Relaxed structures from a DFT study of H at the asymmetric 70° grain boundary (10 -6 -4 1)/(8 -6 -2 -9) in hcp Ru

They can include metastable forms and reference structures, such as a clean host or a free molecule. Learned potentials proposed many of the starting structures, and made any amorphous part.

The guest in the perfect crystal (1 H and 144 Ru atoms), relaxed in r2SCAN:
145
Lattice="13.1043 0 0 -6.1207 12.337 0 0.8628 6.8929 12.0208" pbc="T T T"
Ru 0.629 2.236 0.115
Ru -2.425 8.402 0.124
Ru 0.496 6.013 0.225
Ru -2.563 12.187 0.23
Ru 4.813 4.31 0.449
Ru 1.756 10.481 0.449
Ru 7.741 1.921 0.558
Ru 4.679 8.09 0.561
Ru 8.999 6.387 0.783
Ru 5.938 12.558 0.783
Ru -1.178 3.996 0.895
Ru -4.237 10.167 0.9
Ru 3.14 2.297 1.116
Ru 0.081 8.465 1.116
Ru 3.006 6.073 1.226
Ru -0.052 12.242 1.227
Ru 7.325 4.372 1.45
Ru 4.264 10.541 1.451
Ru 10.252 1.981 1.561
Ru 7.189 8.15 1.568
Ru -1.595 6.448 1.784
Ru -4.654 12.618 1.785
Ru 1.332 4.059 1.895
Ru -1.727 10.227 1.896
Ru 5.652 2.356 2.117
Ru 2.591 8.525 2.118
Ru 5.517 6.134 2.228
Ru 2.457 12.303 2.229
Ru 9.837 4.431 2.453
Ru 6.775 10.601 2.454
Ru 12.763 2.042 2.562
Ru 9.703 8.211 2.565
Ru 0.916 6.51 2.785
Ru -2.143 12.677 2.786
Ru 3.843 4.118 2.895
Ru 0.784 10.286 2.896
Ru 8.162 2.416 3.118
Ru 5.101 8.586 3.12
Ru 8.029 6.194 3.23
Ru 4.968 12.363 3.231
Ru -0.757 4.493 3.454
Ru -3.817 10.662 3.453
Ru 2.169 2.102 3.564
Ru -0.891 8.271 3.563
Ru 3.427 6.57 3.787
Ru 0.368 12.737 3.786
Ru 6.355 4.178 3.897
Ru 3.294 10.348 3.898
Ru 10.672 2.478 4.121
Ru 7.613 8.646 4.122
Ru 10.54 6.254 4.232
Ru 7.478 12.424 4.231
Ru 1.753 4.553 4.452
Ru -1.307 10.722 4.454
Ru 1.62 8.333 4.564
Ru -1.439 14.499 4.563
Ru 5.939 6.63 4.789
Ru 2.878 12.798 4.788
Ru 8.865 4.238 4.899
Ru 5.805 10.408 4.9
Ru 10.124 8.706 5.123
Ru 7.062 14.874 5.121
Ru -0.054 6.316 5.232
Ru -3.115 12.483 5.232
Ru 4.267 4.614 5.449
Ru 1.205 10.783 5.456
Ru 4.131 8.393 5.567
Ru 1.072 14.56 5.566
Ru 8.45 6.69 5.79
Ru 5.388 12.859 5.791
Ru 11.375 4.299 5.901
Ru 8.316 10.467 5.901
Ru -0.47 8.767 6.122
Ru -3.532 14.934 6.117
Ru 2.458 6.377 6.234
Ru -0.603 12.543 6.234
Ru 6.777 4.674 6.457
Ru 3.715 10.843 6.458
Ru 6.643 8.454 6.568
Ru 3.579 14.62 6.568
Ru 10.96 6.751 6.792
Ru 7.898 12.914 6.787
Ru 0.776 4.362 6.893
Ru -2.277 10.528 6.902
Ru 2.04 8.828 7.125
Ru -1.013 14.995 7.122
Ru 4.968 6.437 7.235
Ru 1.909 12.604 7.236
Ru 9.284 4.735 7.459
Ru 6.226 10.903 7.461
Ru 9.153 8.512 7.57
Ru 6.092 14.68 7.57
Ru 0.366 6.811 7.793
Ru -2.692 12.972 7.792
Ru 0.234 10.588 7.904
Ru -2.813 16.774 7.87
Ru 4.553 8.887 8.127
Ru 1.493 15.055 8.126
Ru 7.479 6.498 8.238
Ru 4.418 12.664 8.239
Ru 8.738 10.961 8.461
Ru 5.676 17.133 8.462
Ru 11.664 8.573 8.572
Ru 8.58 14.714 8.552
Ru 2.878 6.882 8.794
Ru -0.177 13.035 8.793
Ru 2.745 10.649 8.906
Ru -0.305 16.82 8.904
Ru 7.064 8.949 9.129
Ru 4.002 15.116 9.129
Ru 9.989 6.556 9.24
Ru 6.929 12.725 9.239
Ru -1.856 11.022 9.463
H -3.452 15.996 9.52
Ru -4.947 17.218 9.462
Ru 1.07 8.635 9.575
Ru -1.958 14.777 9.576
Ru 5.39 6.932 9.798
Ru 2.33 13.101 9.798
Ru 5.254 10.707 9.909
Ru 2.196 16.877 9.909
Ru 9.574 9.008 10.131
Ru 6.502 15.174 10.134
Ru 12.496 6.622 10.245
Ru 9.44 12.774 10.244
Ru 0.655 11.084 10.466
Ru -2.382 17.28 10.485
Ru 3.582 8.696 10.576
Ru 0.522 14.861 10.576
Ru 7.901 6.992 10.8
Ru 4.841 13.159 10.8
Ru 7.766 10.77 10.91
Ru 4.705 16.939 10.911
Ru 12.085 9.069 11.134
Ru 1.907 6.685 11.246
Ru -1.151 12.846 11.244
Ru 9.011 15.22 11.167
Ru 3.165 11.145 11.467
Ru 0.106 17.314 11.468
Ru 6.093 8.754 11.577
Ru 3.035 14.922 11.579
Ru 10.411 7.053 11.801
Ru 7.351 13.22 11.802
Ru 10.279 10.829 11.913
Ru 7.211 16.999 11.916

The guest in the perfect crystal (1 H and 144 Ru atoms), relaxed in r2SCAN:
145
Lattice="13.1043 0 0 -6.1207 12.337 0 0.8628 6.8929 12.0208" pbc="T T T"
Ru 0.63 2.238 0.115
Ru -2.423 8.408 0.115
Ru 0.496 6.013 0.226
Ru -2.564 12.183 0.225
Ru 4.813 4.311 0.449
Ru 1.751 10.481 0.45
Ru 7.741 1.921 0.56
Ru 4.671 8.087 0.574
Ru 8.998 6.38 0.787
Ru 5.94 12.556 0.781
Ru -1.179 3.998 0.895
Ru -4.231 10.174 0.906
Ru 3.14 2.296 1.115
Ru 0.084 8.465 1.119
Ru 3.005 6.071 1.228
Ru -0.052 12.244 1.227
Ru 4.265 10.54 1.45
Ru 7.326 4.371 1.452
Ru 10.252 1.982 1.563
Ru 7.189 8.147 1.578
Ru -1.592 6.448 1.785
Ru -4.653 12.617 1.783
Ru 1.332 4.058 1.895
Ru -1.724 10.225 1.895
Ru 5.652 2.355 2.117
Ru 2.59 8.525 2.121
Ru 5.517 6.134 2.23
Ru 2.457 12.303 2.23
Ru 9.838 4.429 2.456
Ru 6.777 10.6 2.45
Ru 12.762 2.042 2.562
Ru 9.704 8.211 2.566
Ru 0.917 6.509 2.786
Ru -2.142 12.678 2.785
Ru 3.843 4.117 2.896
Ru 0.784 10.288 2.898
Ru 8.162 2.416 3.119
Ru 5.101 8.585 3.122
Ru 8.03 6.192 3.233
Ru 4.969 12.362 3.228
Ru -0.757 4.493 3.454
Ru -3.816 10.662 3.455
Ru 2.17 2.103 3.561
Ru -0.89 8.271 3.564
Ru 3.429 6.57 3.789
Ru 0.369 12.737 3.785
Ru 6.355 4.177 3.899
Ru 3.294 10.348 3.899
Ru 10.673 2.477 4.123
Ru 7.614 8.645 4.124
Ru 10.54 6.254 4.232
Ru 7.477 12.422 4.23
Ru 1.754 4.554 4.452
Ru -1.306 10.722 4.454
Ru 1.621 8.332 4.566
Ru -1.438 14.5 4.563
Ru 5.94 6.63 4.79
Ru 2.878 12.799 4.789
Ru 8.865 4.238 4.9
Ru 5.805 10.409 4.9
Ru 10.125 8.704 5.122
Ru 7.063 14.873 5.119
Ru -0.053 6.317 5.232
Ru -3.113 12.481 5.229
Ru 4.267 4.614 5.454
Ru 1.206 10.782 5.457
Ru 4.132 8.393 5.568
Ru 1.071 14.559 5.565
Ru 8.45 6.69 5.791
Ru 5.388 12.859 5.788
Ru 11.377 4.299 5.903
Ru 8.317 10.465 5.902
Ru -0.469 8.771 6.121
Ru -3.523 14.939 6.11
Ru 2.458 6.375 6.234
Ru -0.6 12.543 6.233
Ru 6.776 4.674 6.459
Ru 3.714 10.843 6.459
Ru 6.643 8.451 6.569
Ru 3.58 14.619 6.568
Ru 10.961 6.751 6.791
Ru 7.894 12.907 6.782
Ru 0.784 4.361 6.892
Ru -2.277 10.526 6.903
Ru 2.042 8.829 7.125
Ru -1.017 14.995 7.123
Ru 4.969 6.437 7.235
Ru 1.907 12.604 7.237
Ru 9.285 4.734 7.46
Ru 6.227 10.9 7.459
Ru 9.153 8.512 7.57
Ru 6.089 14.676 7.562
Ru 0.36 6.814 7.789
Ru -2.681 12.969 7.791
Ru 0.234 10.588 7.904
Ru -2.82 16.759 7.896
Ru 4.556 8.892 8.127
Ru 1.486 15.055 8.126
Ru 7.479 6.497 8.239
Ru 4.42 12.664 8.237
Ru 8.738 10.96 8.461
Ru 8.633 14.694 8.503
Ru 5.678 17.132 8.464
Ru 11.663 8.575 8.571
Ru 2.887 6.875 8.796
Ru -0.179 13.038 8.794
Ru 2.745 10.649 8.907
Ru -0.317 16.818 8.907
Ru 7.063 8.948 9.129
Ru 3.997 15.12 9.124
Ru 9.989 6.558 9.241
Ru 6.928 12.716 9.236
Ru -4.909 17.291 9.44
Ru -1.855 11.022 9.463
Ru 1.07 8.637 9.576
Ru -1.98 14.797 9.571
Ru 5.39 6.933 9.797
Ru 2.328 13.098 9.797
Ru 5.255 10.708 9.909
H 8.066 15.611 9.863
Ru 2.192 16.879 9.908
Ru 9.574 9.008 10.132
Ru 12.492 6.631 10.245
Ru 9.447 12.777 10.241
Ru 6.417 15.15 10.15
Ru 0.655 11.086 10.466
Ru -2.407 17.253 10.466
Ru 3.584 8.696 10.576
Ru 0.524 14.86 10.576
Ru 7.901 6.993 10.8
Ru 4.839 13.153 10.804
Ru 7.768 10.77 10.91
Ru 4.692 16.947 10.915
Ru 12.084 9.071 11.135
Ru -1.151 12.845 11.243
Ru 9.084 15.215 11.214
Ru 1.912 6.692 11.253
Ru 3.162 11.141 11.469
Ru 0.107 17.313 11.469
Ru 6.094 8.754 11.578
Ru 3.03 14.923 11.581
Ru 10.41 7.054 11.802
Ru 7.351 13.222 11.802
Ru 10.279 10.828 11.913
Ru 7.217 16.998 11.911

The guest in the perfect crystal (1 H and 143 Ru atoms), relaxed in r2SCAN:
144
Lattice="13.1043 0 0 -6.1207 12.337 0 0.8628 6.8929 12.0208" pbc="T T T"
Ru 0.622 2.228 0.118
Ru -2.435 8.398 0.108
Ru 0.492 6.009 0.221
Ru -2.569 12.177 0.22
Ru 4.811 4.306 0.446
Ru 1.748 10.477 0.45
Ru 7.738 1.917 0.563
Ru 4.677 8.086 0.556
Ru 8.993 6.382 0.781
Ru 5.937 12.56 0.786
Ru -1.188 3.99 0.888
Ru -4.243 10.16 0.889
Ru 3.137 2.291 1.118
Ru 0.071 8.463 1.108
Ru 3.003 6.066 1.221
Ru -0.056 12.235 1.222
Ru 7.32 4.367 1.446
Ru 4.258 10.54 1.452
Ru 10.248 1.983 1.557
Ru 7.185 8.147 1.557
Ru -1.589 6.424 1.8
Ru -4.665 12.617 1.789
Ru 1.319 4.051 1.894
Ru -1.739 10.229 1.899
Ru 5.646 2.352 2.116
Ru 2.587 8.52 2.115
Ru 5.507 6.127 2.228
Ru 2.454 12.298 2.226
Ru 9.826 4.43 2.447
Ru 6.774 10.6 2.452
Ru 12.779 2.023 2.582
Ru 9.703 8.203 2.561
Ru 0.912 6.505 2.782
Ru -2.15 12.678 2.784
Ru 3.843 4.113 2.891
Ru 0.778 10.281 2.893
Ru 8.187 2.406 3.122
Ru 5.098 8.58 3.115
Ru 8.02 6.191 3.225
Ru 4.968 12.366 3.235
Ru 2.139 2.076 3.549
Ru -0.763 4.482 3.452
Ru -3.828 10.66 3.451
Ru -0.896 8.268 3.562
Ru 3.412 6.55 3.789
Ru 0.363 12.735 3.783
Ru 6.354 4.17 3.898
Ru 3.292 10.342 3.893
Ru 10.682 2.475 4.123
Ru 7.606 8.643 4.12
Ru 10.527 6.249 4.23
Ru 7.478 12.446 4.213
Ru 1.743 4.562 4.428
Ru -1.313 10.719 4.452
Ru 1.616 8.327 4.564
Ru -1.437 14.491 4.558
Ru 5.931 6.623 4.786
Ru 2.871 12.792 4.785
Ru 8.861 4.238 4.894
Ru 5.803 10.4 4.898
Ru 10.12 8.702 5.12
Ru -0.064 6.306 5.227
Ru -3.128 12.479 5.233
H 0.995 3.215 5.455
Ru 4.255 4.606 5.453
Ru 1.203 10.775 5.455
Ru 4.123 8.39 5.563
Ru 1.061 14.556 5.567
Ru 8.443 6.683 5.786
Ru 5.396 12.864 5.786
Ru 11.382 4.281 5.918
Ru 8.307 10.458 5.897
Ru -0.473 8.76 6.119
Ru -3.526 14.904 6.129
Ru 2.452 6.373 6.235
Ru -0.606 12.538 6.229
Ru 3.729 10.86 6.447
Ru 6.771 4.668 6.454
Ru 6.635 8.444 6.565
Ru 3.587 14.611 6.555
Ru 10.956 6.742 6.79
Ru 7.892 12.914 6.785
Ru 0.736 4.348 6.913
Ru -2.28 10.523 6.897
Ru 2.035 8.823 7.125
Ru -1.044 14.995 7.122
Ru 4.961 6.432 7.235
Ru 1.901 12.602 7.235
Ru 9.287 4.731 7.452
Ru 6.22 10.896 7.46
Ru 9.149 8.513 7.567
Ru 6.086 14.699 7.556
Ru 0.364 6.809 7.792
Ru -2.696 12.973 7.791
Ru 0.229 10.582 7.9
Ru -2.833 16.751 7.9
Ru 4.547 8.882 8.127
Ru 1.49 15.05 8.121
Ru 7.476 6.491 8.236
Ru 4.416 12.659 8.239
Ru 8.726 10.979 8.44
Ru 5.674 17.12 8.45
Ru 11.662 8.562 8.561
Ru 8.593 14.732 8.566
Ru 2.877 6.863 8.788
Ru -0.187 13.036 8.793
Ru 2.741 10.648 8.9
Ru -0.322 16.809 8.899
Ru 7.056 8.943 9.127
Ru 4.005 15.11 9.125
Ru 9.983 6.553 9.24
Ru 6.921 12.718 9.24
Ru -1.861 11.015 9.462
Ru -4.919 17.186 9.46
Ru 1.069 8.63 9.573
Ru -1.995 14.795 9.57
Ru 5.387 6.926 9.788
Ru 2.324 13.096 9.79
Ru 5.25 10.701 9.908
Ru 2.196 16.868 9.895
Ru 9.57 9.003 10.131
Ru 6.508 15.172 10.127
Ru 12.497 6.613 10.241
Ru 9.435 12.783 10.24
Ru 0.65 11.079 10.463
Ru -2.414 17.252 10.472
Ru 3.571 8.693 10.584
Ru 0.516 14.858 10.573
Ru 7.895 6.991 10.798
Ru 4.837 13.155 10.795
Ru 7.764 10.767 10.902
Ru 4.702 16.935 10.908
Ru 12.076 9.069 11.134
Ru 9.024 15.229 11.126
Ru 1.904 6.671 11.239
Ru -1.154 12.839 11.246
Ru 3.158 11.141 11.466
Ru 0.105 17.305 11.46
Ru 6.089 8.749 11.574
Ru 3.026 14.915 11.574
Ru 10.412 7.042 11.79
Ru 7.348 13.216 11.8
Ru 10.27 10.826 11.905
Ru 7.212 16.996 11.909

The boundary with its guests taken out again (236 Ru atoms), relaxed in r2SCAN:
236
Lattice="9.7382 0 0.0017 4.1066 10.3436 -0.0094 1.8812 -4.9994 32.2005" pbc="T T T"
Ru 10.279 10.178 0.026
Ru 6.545 8.134 0.322
Ru 3.91 8.487 0.29
Ru 9.913 6.444 0.541
Ru 2.799 6.115 0.569
Ru 8.797 4.07 0.798
Ru 6.177 4.415 0.778
Ru 2.449 2.377 1.019
Ru 5.062 2.043 1.079
Ru 1.319 0.011 1.344
Ru 8.416 0.346 1.312
Ru 8.787 8.667 1.613
Ru 11.404 8.318 1.674
Ru 7.657 6.282 1.924
Ru 5.03 6.626 1.888
Ru 3.935 4.25 2.137
Ru 11.056 4.585 2.091
Ru 9.94 2.193 2.388
Ru 7.308 2.55 2.403
Ru 6.166 0.195 2.701
Ru 3.553 0.506 2.662
Ru 3.913 8.855 2.924
Ru 6.505 8.493 2.985
Ru 9.934 6.801 3.241
Ru 12.533 6.493 3.278
Ru 8.822 4.406 3.434
Ru 6.181 4.759 3.484
Ru 5.058 2.387 3.739
Ru 2.45 2.701 3.715
Ru 8.393 0.7 3.943
Ru 1.335 0.347 4.005
Ru 8.847 9.001 4.229
Ru 11.421 8.707 4.412
Ru 7.62 6.651 4.537
Ru 5.021 7.044 4.638
Ru 3.937 4.626 4.747
Ru 11.02 4.891 4.752
Ru 9.966 2.524 4.974
Ru 7.294 2.912 5.073
Ru 3.577 0.811 5.366
Ru 6.173 0.505 5.487
Ru 8.77 4.873 5.96
Ru 12.259 6.797 6
Ru 9.736 7.276 5.991
Ru 6.958 8.703 5.989
Ru 6.143 5.237 6.224
Ru 5.004 2.846 6.252
Ru 8.638 0.206 6.422
Ru 2.347 2.888 6.487
Ru 1.374 0.341 6.593
Ru 4.393 8.425 6.68
Ru 3.671 4.981 7.168
Ru 9.494 2.486 7.342
Ru 10.788 4.956 7.439
Ru 11.329 8.778 7.371
Ru 6.97 1.917 7.662
Ru 7.722 6.89 7.797
Ru 4.755 -1.055 8
Ru 7.952 4.329 8.141
Ru 4.216 1.547 8.153
Ru 5.143 6.588 8.465
Ru 6.21 8.963 8.529
Ru 5.488 3.935 8.578
Ru 1.653 1.346 8.788
Ru 12.17 6.32 9.001
Ru 2.762 3.621 9.064
Ru 8.803 0.9 9.23
Ru 13.317 8.625 9.243
Ru 9.539 5.896 9.521
Ru 6.158 0.503 9.702
Ru 9.95 3.287 9.67
Ru 10.676 8.301 9.792
Ru 6.909 5.535 10.095
Ru 7.299 2.83 10.155
Ru 3.554 0.114 10.272
Ru 8.046 7.901 10.268
Ru 4.674 2.49 10.643
Ru 4.304 5.167 10.573
Ru 10.685 -0.207 10.81
Ru 5.431 7.55 10.878
Ru 11.445 4.813 11.145
Ru 11.817 2.152 11.232
Ru 8.049 -0.584 11.372
Ru 12.551 7.179 11.43
Ru 9.183 1.777 11.718
Ru 8.804 4.428 11.673
Ru 5.419 -0.947 11.903
Ru 9.923 6.803 11.956
Ru 6.544 1.408 12.234
Ru 6.179 4.044 12.207
Ru 2.819 -1.308 12.435
Ru 7.306 6.436 12.5
Ru 3.569 3.68 12.735
Ru 3.939 1.054 12.778
Ru 9.932 -1.668 12.994
Ru 4.683 6.065 13.026
Ru 11.051 0.689 13.312
Ru 10.671 3.313 13.272
Ru 7.311 -2.037 13.528
Ru 11.797 5.69 13.577
Ru 8.43 0.315 13.846
Ru 8.048 2.934 13.797
Ru 9.176 5.324 14.112
Ru 8.799 7.935 14.064
Ru 5.433 2.572 14.339
Ru 5.809 -0.048 14.379
Ru 6.553 4.954 14.645
Ru 6.174 7.569 14.599
Ru 3.187 -0.418 14.913
Ru 2.813 2.205 14.873
Ru 13.295 7.194 15.134
Ru 3.933 4.581 15.182
Ru 9.925 1.836 15.41
Ru 10.303 -0.776 15.455
Ru 11.048 4.214 15.717
Ru 10.67 6.829 15.673
Ru 7.306 1.47 15.949
Ru 7.683 -1.148 15.992
Ru 8.426 3.843 16.246
Ru 8.049 6.461 16.204
Ru 5.062 -1.517 16.522
Ru 4.684 1.099 16.479
Ru 5.429 6.088 16.74
Ru 5.806 3.476 16.786
Ru 11.798 0.731 17.013
Ru 2.437 -1.881 17.061
Ru 12.919 3.107 17.323
Ru 12.545 5.731 17.283
Ru 9.557 -2.257 17.596
Ru 9.179 0.358 17.55
Ru 9.923 5.361 17.816
Ru 10.299 2.741 17.856
Ru 6.932 -2.622 18.132
Ru 6.556 -0.012 18.084
Ru 7.301 4.997 18.349
Ru 7.683 2.378 18.399
Ru 3.934 -0.377 18.618
Ru 8.42 7.35 18.668
Ru 5.061 2 18.923
Ru 4.681 4.624 18.883
Ru 11.049 -0.752 19.169
Ru 5.8 6.98 19.201
Ru 11.793 4.258 19.417
Ru 12.163 1.632 19.46
Ru 8.426 -1.123 19.695
Ru 12.912 6.621 19.761
Ru 9.553 1.269 19.989
Ru 9.187 3.905 19.961
Ru 5.809 -1.491 20.239
Ru 10.312 6.259 20.292
Ru 6.928 0.885 20.522
Ru 6.548 3.536 20.477
Ru 3.18 -1.867 20.765
Ru 7.682 5.896 20.824
Ru 4.287 0.499 21.05
Ru 3.914 3.16 20.963
Ru 10.301 -2.238 21.317
Ru 5.047 5.52 21.385
Ru 11.428 0.145 21.622
Ru 11.057 2.823 21.552
Ru 7.685 -2.589 21.927
Ru 12.178 5.198 21.924
Ru 8.433 2.482 22.04
Ru 8.822 -0.223 22.101
Ru 5.056 -2.988 22.403
Ru 5.782 2.026 22.525
Ru 9.573 4.81 22.493
Ru 6.193 -0.583 22.674
Ru 2.414 -3.313 22.952
Ru 6.929 4.412 22.966
Ru 12.969 1.692 23.131
Ru 3.561 -1.007 23.194
Ru 14.079 3.967 23.407
Ru 10.244 1.377 23.618
Ru 9.522 -3.651 23.666
Ru 10.588 -1.275 23.731
Ru 11.515 3.765 24.042
Ru 7.78 0.983 24.055
Ru 10.977 6.368 24.195
Ru 8.01 -1.577 24.398
Ru 8.761 3.396 24.533
Ru 4.402 -3.466 24.824
Ru 4.944 0.357 24.757
Ru 6.237 2.826 24.853
Ru 12.061 0.331 25.027
Ru 11.338 -3.113 25.515
Ru 14.358 4.971 25.602
Ru 13.384 2.424 25.708
Ru 7.093 5.107 25.773
Ru 10.728 2.467 25.943
Ru 9.588 0.076 25.971
Ru 8.773 -3.391 26.206
Ru 5.995 -1.964 26.204
Ru 3.472 -1.485 26.195
Ru 6.962 0.439 26.235
Ru 9.559 4.808 26.708
Ru 12.155 4.502 26.829
Ru 8.437 2.401 27.123
Ru 5.766 2.789 27.221
Ru 4.712 0.422 27.443
Ru 11.794 0.686 27.448
Ru 10.71 -1.732 27.557
Ru 8.112 -1.339 27.658
Ru 4.31 -3.394 27.783
Ru 6.885 -3.688 27.967
Ru 14.396 4.966 28.19
Ru 7.339 4.612 28.253
Ru 13.281 2.611 28.48
Ru 10.674 2.926 28.456
Ru 9.55 0.553 28.711
Ru 6.909 0.907 28.761
Ru 3.198 -1.181 28.918
Ru 5.798 -1.488 28.954
Ru 9.227 -3.18 29.211
Ru 11.818 -3.543 29.271
Ru 12.179 4.807 29.533
Ru 9.565 5.118 29.494
Ru 8.424 2.762 29.792
Ru 5.792 3.119 29.807
Ru 4.675 0.728 30.104
Ru 11.797 1.063 30.058
Ru 10.701 -1.313 30.307
Ru 8.075 -0.969 30.271
Ru 4.328 -3.006 30.521
Ru 6.945 -3.355 30.582
Ru 7.316 4.966 30.883
Ru 14.413 5.302 30.851
Ru 10.67 3.27 31.116
Ru 13.283 2.936 31.177
Ru 9.555 0.898 31.417
Ru 6.935 1.242 31.397
Ru 12.933 -0.802 31.626
Ru 5.818 -1.131 31.654
Ru 11.821 -3.174 31.905
Ru 9.187 -2.821 31.874
Ru 5.453 -4.865 32.169
